Relaxed surfaces of MgZrIr2Sb2 (P-4m2)

Miller indices refer to the conventional cell with roughly a = 4.4 Å, c = 12.7 Å. A slab's termination, or an adsorbate's site, needn't be the most stable one. Unless it was free, the lattice is the bulk crystal's, which may come from another functional.

A (001) slab (8 Ir, 4 Mg, 8 Sb and 4 Zr atoms), relaxed in PBE:
24
Lattice="6.3365 0 0 0 6.3365 0 0 0 27.6101" pbc="T T F"
Ir 0 0 7.743
Sb 4.798 1.539 9.083
Mg 1.577 1.577 9.091
Sb 1.539 4.798 9.083
Mg 4.76 4.76 9.091
Ir 3.168 0 10.65
Ir 0 3.168 10.65
Sb 1.588 1.588 12.203
Zr 4.751 1.585 12.21
Sb 4.748 4.748 12.203
Zr 1.585 4.751 12.21
Ir 0 0 13.805
Ir 3.168 3.168 13.805
Zr 1.583 1.583 15.401
Sb 4.756 1.58 15.407
Sb 1.58 4.756 15.407
Zr 4.754 4.754 15.401
Ir 3.168 0 16.96
Ir 0 3.168 16.96
Sb 1.63 1.63 18.527
Mg 4.745 1.591 18.519
Mg 1.591 4.745 18.519
Sb 4.707 4.707 18.527
Ir 3.168 3.168 19.867

A (001) slab with C added as an adsorbate (1 C, 8 Ir, 4 Mg, 8 Sb and 4 Zr atoms), relaxed in PBE with the first 17 atoms held:
25
Lattice="6.3365 0 0 0 6.3365 0 0 0 27.6101" pbc="T T F"
Ir 0 0 6.493
Sb 4.798 1.539 7.833
Mg 1.577 1.577 7.841
Sb 1.539 4.798 7.833
Mg 4.76 4.76 7.841
Ir 3.168 0 9.4
Ir 0 3.168 9.4
Sb 1.588 1.588 10.953
Zr 4.751 1.585 10.96
Sb 4.748 4.748 10.953
Zr 1.585 4.751 10.96
Ir 0 0 12.555
Ir 3.168 3.168 12.555
Zr 1.583 1.583 14.151
Sb 4.756 1.58 14.157
Sb 1.58 4.756 14.157
Zr 4.754 4.754 14.151
Ir 3.168 0 15.681
Ir 0 3.169 15.681
Mg 4.903 1.434 17.325
Sb 1.493 1.495 17.295
Sb 4.84 4.842 17.295
Mg 1.428 4.908 17.328
Ir 3.164 3.171 18.411
C 3.162 3.175 20.11
